Relaxed point defects in NbRe (Cmmm)

Each is one defect in a periodic cell, named by the atoms that it adds and removes. Nearby atoms may have rearranged, and its site needn't be the most stable one. Unless it was free, the lattice is the bulk crystal's, which may come from another functional.

Co in place of one Nb atom (CoNb23Re24, net moment 1.8 μB), relaxed in PBEsol:
48
Lattice="9.4661 0 0 3.1554 0 -8.9372 0 8.9855 -4.4686" pbc="T T T"
Re 11.034 4.493 -11.17
Re 6.304 6.739 -11.179
Re 9.472 6.739 -11.179
Re 3.154 6.777 -11.19
Re 4.705 8.983 -11.175
Re 11.071 8.984 -11.17
Nb 3.155 4.488 -8.95
Nb 4.714 2.219 -8.934
Nb 7.889 2.242 -8.94
Nb 11.062 2.217 -8.936
Nb 6.311 4.5 -8.936
Nb 9.467 4.508 -8.926
Nb 4.732 6.741 -8.936
Nb 7.888 6.738 -8.938
Nb 11.045 6.745 -8.936
Nb 9.464 8.984 -8.944
Re 7.887 0.002 -6.703
Re 3.151 2.209 -6.724
Re 6.309 2.245 -6.71
Re 9.468 2.248 -6.709
Re 1.578 4.493 -6.703
Re 4.736 4.494 -6.705
Re 7.886 4.491 -6.7
Re 3.153 6.738 -6.697
Re 6.312 6.74 -6.696
Re 9.47 6.777 -6.682
Re 4.735 8.984 -6.703
Nb 3.157 0.001 -4.462
Nb 6.311 0 -4.469
Nb 1.577 2.24 -4.47
Nb 4.734 2.248 -4.468
Nb 7.889 2.244 -4.47
Nb 3.154 4.478 -4.48
Nb 6.31 4.486 -4.47
Nb 9.467 4.498 -4.456
Nb 4.732 6.744 -4.466
Nb 1.56 6.769 -4.47
Nb 7.907 6.767 -4.472
Re 1.551 0.002 -2.236
Re 7.916 0.002 -2.23
Re 3.149 2.246 -2.226
Re 6.318 2.247 -2.227
Re 9.468 2.209 -2.216
Re 1.587 4.493 -2.236
Re 4.733 4.493 -2.234
Co 0 0 0
Nb 3.12 0.001 0
Nb 6.346 -0.001 0

Co in place of one Re atom (CoNb24Re23, net moment 1.7 μB), relaxed in PBEsol:
48
Lattice="9.4661 0 0 3.1554 0 -8.9372 0 8.9855 -4.4686" pbc="T T T"
Re 4.735 4.491 -11.168
Re 11.041 4.5 -11.172
Re 3.139 6.744 -11.171
Re 6.327 6.744 -11.172
Re 9.467 6.735 -11.173
Re 11.074 8.984 -11.171
Nb 4.731 6.754 -8.967
Nb 3.155 0 -8.925
Nb 6.312 0 -8.934
Nb 9.468 0 -8.932
Nb 4.735 2.232 -8.908
Nb 7.887 2.242 -8.943
Nb 11.044 2.244 -8.942
Nb 3.158 4.491 -8.938
Nb 6.308 4.494 -8.936
Nb 9.466 4.493 -8.937
Nb 7.889 6.742 -8.933
Nb 11.045 6.743 -8.931
Co 4.733 0 -6.703
Re 7.859 0.002 -6.704
Re 3.139 2.242 -6.703
Re 6.327 2.241 -6.704
Re 9.465 2.25 -6.702
Re 4.731 4.495 -6.706
Re 7.891 4.485 -6.703
Re 11.042 4.493 -6.7
Re 3.159 6.738 -6.702
Re 6.305 6.744 -6.704
Re 9.47 6.75 -6.702
Re 4.732 8.983 -6.712
Nb 3.154 0 -4.472
Nb 6.311 0 -4.481
Nb 9.464 0 -4.474
Nb 1.579 2.244 -4.467
Nb 4.732 2.23 -4.496
Nb 7.887 2.244 -4.462
Nb 3.155 4.493 -4.469
Nb 6.308 4.489 -4.472
Nb 9.469 4.496 -4.465
Nb 4.732 6.742 -4.47
Nb 7.89 6.742 -4.475
Nb 1.579 6.755 -4.441
Re 1.578 0.003 -2.225
Re 7.888 0 -2.234
Re 3.152 2.248 -2.235
Re 6.307 2.235 -2.235
Re 9.472 2.241 -2.234
Re 4.735 4.492 -2.237
